Relaxed structures: Pm-3m AuZn(100) on Fm-3m TaN(100)

1 cell of AuZn(100) on 1 of TaN(100), with [001] along [011]; the film is strained by −1.2% and −1.2% in the plane and +2.4% along its normal. The learned potential PET-MAD placed the film on the substrate, for up to three pairs of terminations. DFT then relaxed up to 6 Å on each side of the interface, with the rest of the substrate held and the rest of the film rigid, and the same atoms of each slab alone.

The interface (4 Au, 6 N, 6 Ta and 4 Zn atoms), relaxed in r2SCAN+rVV10:
20
Lattice="3.1032 0 0 0 3.1032 0 0 0 38.4" pbc="T T F"
N 2.826 3.003 7.017
Ta 1.272 1.448 7.378
Ta 2.865 3.025 9.303
N 1.314 1.476 9.555
N 2.802 3.011 11.558
Ta 1.259 1.462 11.769
Ta 0.008 0.116 13.735
N 1.545 1.66 14.056
N 3.007 0.031 15.998
Ta 1.458 1.582 16.271
Ta 0.048 0.116 18.22
N 1.594 1.665 18.54
Zn 1.551 1.612 20.588
Au 3.102 0.059 21.947
Zn 1.548 1.606 23.594
Au 3.097 0.05 25.163
Zn 1.543 1.599 26.75
Au 3.094 0.046 28.326
Zn 1.54 1.597 30.005
Au 3.09 0.044 31.46

The strained slab of Pm-3m AuZn(100) alone (4 Au and 4 Zn atoms), relaxed in r2SCAN+rVV10:
8
Lattice="3.1032 0 0 0 3.1032 0 0 0 24" pbc="T T F"
Zn 1.511 1.551 6.557
Au 3.063 3.102 7.944
Zn 1.513 1.551 9.602
Au 3.065 3.102 11.191
Zn 1.514 1.551 12.76
Au 3.065 3.102 14.335
Zn 1.511 1.549 16.014
Au 3.061 3.099 17.47

The interface (4 Au, 6 N, 6 Ta and 4 Zn atoms), relaxed in r2SCAN+rVV10:
20
Lattice="3.1032 0 0 0 3.1032 0 0 0 38.4" pbc="T T F"
N 2.826 3.003 6.695
Ta 1.272 1.448 7.056
Ta 2.865 3.025 8.982
N 1.314 1.476 9.233
N 2.802 3.011 11.236
Ta 1.259 1.462 11.447
Ta 0.046 2.83 13.415
N 1.586 1.279 13.711
N 3.066 2.894 15.712
Ta 1.51 1.345 15.956
Ta 0.011 2.888 17.962
N 1.563 1.336 18.156
Au 3.038 2.965 20.808
Zn 1.474 1.424 22.303
Au 3.015 2.984 23.908
Zn 1.461 1.435 25.49
Au 3.012 2.987 27.072
Zn 1.461 1.438 28.649
Au 3.011 2.988 30.281
Zn 1.458 1.437 31.716

The strained slab of Pm-3m AuZn(100) alone (4 Au and 4 Zn atoms), relaxed in r2SCAN+rVV10:
8
Lattice="3.1032 0 0 0 3.1032 0 0 0 24" pbc="T T F"
Au 2.951 3.015 6.566
Zn 1.399 1.463 8.005
Au 2.95 3.013 9.683
Zn 1.399 1.461 11.247
Au 2.951 3.012 12.825
Zn 1.4 1.463 14.403
Au 2.95 3.013 16.034
Zn 1.397 1.463 17.47
